Relaxed structures from a DFT study of Ir(cyclo[C(CHCH3)CHCHCHCH]) adsorbed on Ir(111) precovered with 5.8 O per nm²

They can include metastable forms and reference structures, such as a clean host or a free molecule. Learned potentials proposed many of the starting structures, and made any amorphous part.

A slab (C7H8Ir97O6), relaxed in rev-vdW-DF2 with the first 64 atoms held:
118
Lattice="10.9144 0 0 -5.4572 9.4522 0 0 0 30" pbc="T T F"
Ir 1.364 0.788 6
Ir 4.093 0.788 6
Ir 6.822 0.788 6
Ir 9.55 0.788 6
Ir 0 3.151 6
Ir 2.729 3.151 6
Ir 5.457 3.151 6
Ir 8.186 3.151 6
Ir -1.364 5.514 6
Ir 1.364 5.514 6
Ir 4.093 5.514 6
Ir 6.822 5.514 6
Ir -2.729 7.877 6
Ir 0 7.877 6
Ir 2.729 7.877 6
Ir 5.457 7.877 6
Ir 0 0 8.228
Ir 2.729 0 8.228
Ir 5.457 0 8.228
Ir 8.186 0 8.228
Ir -1.364 2.363 8.228
Ir 1.364 2.363 8.228
Ir 4.093 2.363 8.228
Ir 6.822 2.363 8.228
Ir -2.729 4.726 8.228
Ir 0 4.726 8.228
Ir 2.729 4.726 8.228
Ir 5.457 4.726 8.228
Ir -4.093 7.089 8.228
Ir -1.364 7.089 8.228
Ir 1.364 7.089 8.228
Ir 4.093 7.089 8.228
Ir 0 1.575 10.456
Ir 2.729 1.575 10.456
Ir 5.457 1.575 10.456
Ir 8.186 1.575 10.456
Ir -1.364 3.938 10.456
Ir 1.364 3.938 10.456
Ir 4.093 3.938 10.456
Ir 6.822 3.938 10.456
Ir -2.729 6.301 10.456
Ir 0 6.301 10.456
Ir 2.729 6.301 10.456
Ir 5.457 6.301 10.456
Ir -4.093 8.665 10.456
Ir -1.364 8.665 10.456
Ir 1.364 8.665 10.456
Ir 4.093 8.665 10.456
Ir 1.364 0.788 12.684
Ir 4.093 0.788 12.684
Ir 6.822 0.788 12.684
Ir 9.55 0.788 12.684
Ir 0 3.151 12.684
Ir 2.729 3.151 12.684
Ir 5.457 3.151 12.684
Ir 8.186 3.151 12.684
Ir -1.364 5.514 12.684
Ir 1.364 5.514 12.684
Ir 4.093 5.514 12.684
Ir 6.822 5.514 12.684
Ir -2.729 7.877 12.684
Ir 0 7.877 12.684
Ir 2.729 7.877 12.684
Ir 5.457 7.877 12.684
Ir 2.748 0.01 14.926
Ir 8.168 0.006 14.905
Ir -1.348 2.375 14.912
Ir 1.361 2.368 14.866
Ir 4.083 2.369 14.93
Ir 6.82 2.359 14.871
Ir -2.701 4.727 14.92
Ir 0.008 4.728 14.936
Ir 2.733 4.74 14.91
Ir 5.46 4.704 14.905
Ir -1.359 7.082 14.869
Ir 1.378 7.078 14.906
Ir 4.102 7.09 14.86
Ir 6.82 7.085 14.917
Ir 0.003 9.436 14.935
Ir 5.461 9.44 14.918
Ir -0.034 1.57 17.102
Ir 5.457 1.568 17.13
Ir 8.23 1.578 17.064
Ir 1.336 3.971 17.136
Ir 6.858 3.962 17.07
Ir -2.738 6.246 17.11
Ir 0.022 6.243 17.129
Ir 5.486 6.285 17.102
Ir 4.097 8.684 17.099
Ir 2.763 1.568 17.201
Ir -1.32 3.945 17.246
Ir 4.135 3.929 17.182
Ir 2.738 6.293 17.213
Ir -4.183 8.598 17.171
Ir -1.344 8.681 17.192
Ir 1.386 8.696 17.182
O 1.296 0.79 18.429
O -2.75 7.796 18.432
O 0.012 7.801 18.447
O 2.673 3.185 18.45
O 4.2 5.529 18.471
O 2.797 7.947 18.473
Ir 6.816 2.345 19.081
C -1.192 3.809 19.472
H -0.382 3.071 19.58
H 0.213 5.442 19.808
H -1.484 5.932 19.992
C 8.52 3.238 20.145
C -0.774 5.11 20.159
H 7.079 4.971 20.31
H 9.069 1.065 20.404
C 7.302 3.927 20.521
C 8.344 1.861 20.567
C 7.062 1.719 21.2
C 6.417 3.001 21.169
H -0.699 4.94 21.25
H 5.418 3.226 21.534
H 6.646 0.799 21.602

A slab (C7H8Ir97O6), relaxed in rev-vdW-DF2 with the first 64 atoms held:
118
Lattice="10.9144 0 0 -5.4572 9.4522 0 0 0 30" pbc="T T F"
Ir 1.364 0.788 6
Ir 4.093 0.788 6
Ir 6.822 0.788 6
Ir 9.55 0.788 6
Ir 0 3.151 6
Ir 2.729 3.151 6
Ir 5.457 3.151 6
Ir 8.186 3.151 6
Ir -1.364 5.514 6
Ir 1.364 5.514 6
Ir 4.093 5.514 6
Ir 6.822 5.514 6
Ir -2.729 7.877 6
Ir 0 7.877 6
Ir 2.729 7.877 6
Ir 5.457 7.877 6
Ir 0 0 8.228
Ir 2.729 0 8.228
Ir 5.457 0 8.228
Ir 8.186 0 8.228
Ir -1.364 2.363 8.228
Ir 1.364 2.363 8.228
Ir 4.093 2.363 8.228
Ir 6.822 2.363 8.228
Ir -2.729 4.726 8.228
Ir 0 4.726 8.228
Ir 2.729 4.726 8.228
Ir 5.457 4.726 8.228
Ir -4.093 7.089 8.228
Ir -1.364 7.089 8.228
Ir 1.364 7.089 8.228
Ir 4.093 7.089 8.228
Ir 0 1.575 10.456
Ir 2.729 1.575 10.456
Ir 5.457 1.575 10.456
Ir 8.186 1.575 10.456
Ir -1.364 3.938 10.456
Ir 1.364 3.938 10.456
Ir 4.093 3.938 10.456
Ir 6.822 3.938 10.456
Ir -2.729 6.301 10.456
Ir 0 6.301 10.456
Ir 2.729 6.301 10.456
Ir 5.457 6.301 10.456
Ir -4.093 8.665 10.456
Ir -1.364 8.665 10.456
Ir 1.364 8.665 10.456
Ir 4.093 8.665 10.456
Ir 1.364 0.788 12.684
Ir 4.093 0.788 12.684
Ir 6.822 0.788 12.684
Ir 9.55 0.788 12.684
Ir 0 3.151 12.684
Ir 2.729 3.151 12.684
Ir 5.457 3.151 12.684
Ir 8.186 3.151 12.684
Ir -1.364 5.514 12.684
Ir 1.364 5.514 12.684
Ir 4.093 5.514 12.684
Ir 6.822 5.514 12.684
Ir -2.729 7.877 12.684
Ir 0 7.877 12.684
Ir 2.729 7.877 12.684
Ir 5.457 7.877 12.684
Ir 2.733 0.013 14.916
Ir 8.195 0.015 14.909
Ir -1.359 2.359 14.871
Ir 1.383 2.367 14.937
Ir 4.095 2.361 14.874
Ir 6.811 2.368 14.929
Ir -2.723 4.728 14.873
Ir 0.004 4.704 14.934
Ir 2.728 4.749 14.914
Ir 5.458 4.709 14.927
Ir -4.093 7.089 14.873
Ir -1.363 7.083 14.926
Ir 1.366 7.09 14.871
Ir 4.099 7.077 14.938
Ir 0.023 9.439 14.903
Ir 5.444 9.444 14.902
Ir 0.011 1.55 17.099
Ir 5.487 1.531 17.124
Ir 8.189 1.584 17.094
Ir -1.353 3.906 17.113
Ir 4.115 3.94 17.143
Ir -2.691 6.34 17.137
Ir -0.068 6.306 17.139
Ir 5.481 6.272 17.096
Ir -1.328 8.595 17.124
Ir -4.093 8.652 17.058
Ir 1.405 8.668 17.111
Ir 2.738 1.546 17.187
Ir 1.315 3.886 17.199
Ir 6.77 3.889 17.222
Ir 2.784 6.309 17.204
Ir 4.143 8.692 17.209
O 1.292 5.535 18.428
O 4.154 0.705 18.455
O 8.225 3.106 18.468
O 2.779 3.169 18.471
O 6.859 5.577 18.458
O 2.722 7.936 18.489
Ir 0.314 0.081 19.202
H -1.134 3.607 20.067
H -2.531 8.666 20.294
H 6.35 6.895 20.481
C -3.543 8.898 20.622
H 0.508 3.287 20.688
C 6.288 7.954 20.729
H 8.959 1.371 20.831
C -0.56 3.092 20.848
C -0.897 1.644 20.885
H 2.029 1.659 20.941
C 1.442 0.745 20.962
C 5.112 8.669 21.084
C 0.006 0.634 21.25
H 4.11 8.257 21.177
H -0.855 3.55 21.811

A slab (C7H8Ir97O6), relaxed in rev-vdW-DF2 with the first 64 atoms held:
118
Lattice="10.9144 0 0 -5.4572 9.4522 0 0 0 30" pbc="T T F"
Ir 1.364 0.788 6
Ir 4.093 0.788 6
Ir 6.822 0.788 6
Ir 9.55 0.788 6
Ir 0 3.151 6
Ir 2.729 3.151 6
Ir 5.457 3.151 6
Ir 8.186 3.151 6
Ir -1.364 5.514 6
Ir 1.364 5.514 6
Ir 4.093 5.514 6
Ir 6.822 5.514 6
Ir -2.729 7.877 6
Ir 0 7.877 6
Ir 2.729 7.877 6
Ir 5.457 7.877 6
Ir 0 0 8.228
Ir 2.729 0 8.228
Ir 5.457 0 8.228
Ir 8.186 0 8.228
Ir -1.364 2.363 8.228
Ir 1.364 2.363 8.228
Ir 4.093 2.363 8.228
Ir 6.822 2.363 8.228
Ir -2.729 4.726 8.228
Ir 0 4.726 8.228
Ir 2.729 4.726 8.228
Ir 5.457 4.726 8.228
Ir -4.093 7.089 8.228
Ir -1.364 7.089 8.228
Ir 1.364 7.089 8.228
Ir 4.093 7.089 8.228
Ir 0 1.575 10.456
Ir 2.729 1.575 10.456
Ir 5.457 1.575 10.456
Ir 8.186 1.575 10.456
Ir -1.364 3.938 10.456
Ir 1.364 3.938 10.456
Ir 4.093 3.938 10.456
Ir 6.822 3.938 10.456
Ir -2.729 6.301 10.456
Ir 0 6.301 10.456
Ir 2.729 6.301 10.456
Ir 5.457 6.301 10.456
Ir -4.093 8.665 10.456
Ir -1.364 8.665 10.456
Ir 1.364 8.665 10.456
Ir 4.093 8.665 10.456
Ir 1.364 0.788 12.684
Ir 4.093 0.788 12.684
Ir 6.822 0.788 12.684
Ir 9.55 0.788 12.684
Ir 0 3.151 12.684
Ir 2.729 3.151 12.684
Ir 5.457 3.151 12.684
Ir 8.186 3.151 12.684
Ir -1.364 5.514 12.684
Ir 1.364 5.514 12.684
Ir 4.093 5.514 12.684
Ir 6.822 5.514 12.684
Ir -2.729 7.877 12.684
Ir 0 7.877 12.684
Ir 2.729 7.877 12.684
Ir 5.457 7.877 12.684
Ir 2.726 0.001 14.877
Ir 8.192 0.002 14.871
Ir -1.365 2.365 14.927
Ir 1.366 2.354 14.874
Ir 4.103 2.365 14.934
Ir 6.828 2.36 14.873
Ir 0.005 4.718 14.883
Ir 2.743 4.726 14.937
Ir 5.458 4.726 14.869
Ir 8.181 4.726 14.936
Ir -1.36 7.09 14.874
Ir 1.367 7.085 14.947
Ir 4.092 7.095 14.874
Ir 6.823 7.069 14.929
Ir -5.447 9.434 14.922
Ir 0.004 9.449 14.948
Ir -0.036 1.545 17.117
Ir 2.699 1.56 17.111
Ir 8.232 1.595 17.145
Ir -1.384 3.888 17.116
Ir 1.352 3.904 17.075
Ir 6.827 3.93 17.133
Ir 0.001 6.265 17.125
Ir 5.462 6.302 17.139
Ir -4.124 8.649 17.105
Ir -1.389 8.672 17.126
Ir 4.143 8.682 17.137
Ir 5.4 1.531 17.2
Ir 4.071 3.904 17.176
Ir -2.796 6.248 17.222
Ir 2.676 6.257 17.193
Ir 1.299 8.61 17.2
O 6.881 0.804 18.427
O 2.784 7.904 18.43
O 5.488 3.153 18.457
O -1.316 5.455 18.457
O 4.115 5.525 18.456
O -2.746 7.927 18.46
Ir 1.347 2.433 19.156
H 5.553 8.314 19.865
H 2.865 4.656 20.419
H 0.158 4.797 20.524
H -3.185 9.314 20.592
C 2.197 3.839 20.686
C 0.755 3.914 20.744
C 5.557 8.972 20.748
H 10.078 0.094 20.754
C 1.318 0.369 20.762
H 3.606 2.113 20.941
C 2.59 2.501 20.952
H -0.81 2.363 21.133
C 0.241 2.628 21.056
C 1.377 1.704 21.183
H 5.567 8.306 21.631

A slab (C7H8Ir97O6), relaxed in rev-vdW-DF2 with the first 64 atoms held:
118
Lattice="10.9144 0 0 -5.4572 9.4522 0 0 0 30" pbc="T T F"
Ir 1.364 0.788 6
Ir 4.093 0.788 6
Ir 6.822 0.788 6
Ir 9.55 0.788 6
Ir 0 3.151 6
Ir 2.729 3.151 6
Ir 5.457 3.151 6
Ir 8.186 3.151 6
Ir -1.364 5.514 6
Ir 1.364 5.514 6
Ir 4.093 5.514 6
Ir 6.822 5.514 6
Ir -2.729 7.877 6
Ir 0 7.877 6
Ir 2.729 7.877 6
Ir 5.457 7.877 6
Ir 0 0 8.228
Ir 2.729 0 8.228
Ir 5.457 0 8.228
Ir 8.186 0 8.228
Ir -1.364 2.363 8.228
Ir 1.364 2.363 8.228
Ir 4.093 2.363 8.228
Ir 6.822 2.363 8.228
Ir -2.729 4.726 8.228
Ir 0 4.726 8.228
Ir 2.729 4.726 8.228
Ir 5.457 4.726 8.228
Ir -4.093 7.089 8.228
Ir -1.364 7.089 8.228
Ir 1.364 7.089 8.228
Ir 4.093 7.089 8.228
Ir 0 1.575 10.456
Ir 2.729 1.575 10.456
Ir 5.457 1.575 10.456
Ir 8.186 1.575 10.456
Ir -1.364 3.938 10.456
Ir 1.364 3.938 10.456
Ir 4.093 3.938 10.456
Ir 6.822 3.938 10.456
Ir -2.729 6.301 10.456
Ir 0 6.301 10.456
Ir 2.729 6.301 10.456
Ir 5.457 6.301 10.456
Ir -4.093 8.665 10.456
Ir -1.364 8.665 10.456
Ir 1.364 8.665 10.456
Ir 4.093 8.665 10.456
Ir 1.364 0.788 12.684
Ir 4.093 0.788 12.684
Ir 6.822 0.788 12.684
Ir 9.55 0.788 12.684
Ir 0 3.151 12.684
Ir 2.729 3.151 12.684
Ir 5.457 3.151 12.684
Ir 8.186 3.151 12.684
Ir -1.364 5.514 12.684
Ir 1.364 5.514 12.684
Ir 4.093 5.514 12.684
Ir 6.822 5.514 12.684
Ir -2.729 7.877 12.684
Ir 0 7.877 12.684
Ir 2.729 7.877 12.684
Ir 5.457 7.877 12.684
Ir 2.726 0.002 14.877
Ir 8.192 0.002 14.871
Ir -1.365 2.365 14.927
Ir 1.366 2.354 14.874
Ir 4.103 2.365 14.935
Ir 6.828 2.36 14.873
Ir 0.004 4.718 14.883
Ir 2.743 4.726 14.937
Ir 5.458 4.727 14.869
Ir 8.18 4.726 14.935
Ir -1.36 7.09 14.874
Ir 1.367 7.085 14.947
Ir 4.092 7.095 14.874
Ir 6.823 7.069 14.929
Ir -5.447 9.434 14.921
Ir 0.003 9.449 14.948
Ir -0.036 1.543 17.117
Ir 2.698 1.562 17.113
Ir 8.231 1.595 17.145
Ir -1.385 3.888 17.116
Ir 1.35 3.905 17.075
Ir 6.827 3.93 17.133
Ir 0.001 6.266 17.125
Ir 5.461 6.302 17.139
Ir -4.124 8.649 17.104
Ir -1.389 8.673 17.126
Ir 4.142 8.682 17.137
Ir 5.399 1.532 17.2
Ir 4.07 3.905 17.176
Ir -2.797 6.248 17.222
Ir 2.675 6.257 17.193
Ir 1.299 8.61 17.2
O 6.88 0.804 18.427
O 2.784 7.905 18.431
O 5.488 3.154 18.457
O -1.317 5.455 18.457
O 4.114 5.525 18.456
O -2.745 7.927 18.459
Ir 1.343 2.438 19.156
H 5.685 8.278 19.87
H 2.758 4.727 20.42
H 0.046 4.754 20.51
H -3.094 9.363 20.603
C 0.679 3.898 20.737
C 2.123 3.883 20.685
H 10.162 0.016 20.764
C 1.389 0.38 20.768
C 5.663 8.934 20.755
H 3.604 2.221 20.957
C 0.219 2.592 21.049
C 2.572 2.564 20.96
H -0.82 2.283 21.119
C 1.392 1.718 21.186
H 5.703 8.266 21.635

A slab (C7H8Ir97O6), relaxed in rev-vdW-DF2 with the first 64 atoms held:
118
Lattice="10.9144 0 0 -5.4572 9.4522 0 0 0 30" pbc="T T F"
Ir 1.364 0.788 6
Ir 4.093 0.788 6
Ir 6.822 0.788 6
Ir 9.55 0.788 6
Ir 0 3.151 6
Ir 2.729 3.151 6
Ir 5.457 3.151 6
Ir 8.186 3.151 6
Ir -1.364 5.514 6
Ir 1.364 5.514 6
Ir 4.093 5.514 6
Ir 6.822 5.514 6
Ir -2.729 7.877 6
Ir 0 7.877 6
Ir 2.729 7.877 6
Ir 5.457 7.877 6
Ir 0 0 8.228
Ir 2.729 0 8.228
Ir 5.457 0 8.228
Ir 8.186 0 8.228
Ir -1.364 2.363 8.228
Ir 1.364 2.363 8.228
Ir 4.093 2.363 8.228
Ir 6.822 2.363 8.228
Ir -2.729 4.726 8.228
Ir 0 4.726 8.228
Ir 2.729 4.726 8.228
Ir 5.457 4.726 8.228
Ir -4.093 7.089 8.228
Ir -1.364 7.089 8.228
Ir 1.364 7.089 8.228
Ir 4.093 7.089 8.228
Ir 0 1.575 10.456
Ir 2.729 1.575 10.456
Ir 5.457 1.575 10.456
Ir 8.186 1.575 10.456
Ir -1.364 3.938 10.456
Ir 1.364 3.938 10.456
Ir 4.093 3.938 10.456
Ir 6.822 3.938 10.456
Ir -2.729 6.301 10.456
Ir 0 6.301 10.456
Ir 2.729 6.301 10.456
Ir 5.457 6.301 10.456
Ir -4.093 8.665 10.456
Ir -1.364 8.665 10.456
Ir 1.364 8.665 10.456
Ir 4.093 8.665 10.456
Ir 1.364 0.788 12.684
Ir 4.093 0.788 12.684
Ir 6.822 0.788 12.684
Ir 9.55 0.788 12.684
Ir 0 3.151 12.684
Ir 2.729 3.151 12.684
Ir 5.457 3.151 12.684
Ir 8.186 3.151 12.684
Ir -1.364 5.514 12.684
Ir 1.364 5.514 12.684
Ir 4.093 5.514 12.684
Ir 6.822 5.514 12.684
Ir -2.729 7.877 12.684
Ir 0 7.877 12.684
Ir 2.729 7.877 12.684
Ir 5.457 7.877 12.684
Ir 5.471 0.017 14.93
Ir 10.897 0.006 14.92
Ir -1.363 2.375 14.888
Ir 1.382 2.396 14.88
Ir 4.091 2.374 14.865
Ir 6.805 2.372 14.871
Ir -0.012 4.726 14.929
Ir 2.748 4.739 14.933
Ir 8.199 4.699 14.929
Ir 5.463 4.756 14.902
Ir -4.083 7.084 14.865
Ir -1.343 7.088 14.926
Ir 1.368 7.09 14.867
Ir 4.075 7.088 14.905
Ir -2.725 9.439 14.918
Ir 2.727 9.441 14.952
Ir 8.134 1.572 17.049
Ir 0.103 1.579 17.059
Ir 2.69 1.604 17.111
Ir 1.378 3.874 17.118
Ir 4.133 3.971 17.116
Ir 6.827 3.966 17.095
Ir -2.715 6.244 17.062
Ir 5.495 6.318 17.111
Ir -4.064 8.633 17.095
Ir 5.5 1.595 17.188
Ir -0.018 6.231 17.166
Ir 2.8 6.263 17.203
Ir -1.439 8.62 17.163
Ir 1.358 8.701 17.218
Ir 4.146 8.775 17.304
Ir -1.41 3.909 17.466
O 4.011 0.828 18.415
O 1.388 5.392 18.449
O -0.058 7.851 18.446
O 5.491 3.229 18.485
O 5.584 7.832 18.49
O 2.739 7.86 18.474
Ir 9.566 1.546 19.09
H -2.501 6.414 19.407
C -1.411 4.529 19.611
H -0.427 5.008 19.709
H 7.392 5.046 19.932
C -2.519 5.485 20.017
C -1.421 3.263 20.371
H 7.296 2.704 20.489
H 0.786 2.825 20.601
C 8.334 2.434 20.674
C -0.241 2.486 20.727
C 8.801 1.166 21.136
H -2.368 5.812 21.063
C -0.666 1.199 21.173
H 8.175 0.317 21.401
H -0.018 0.383 21.479
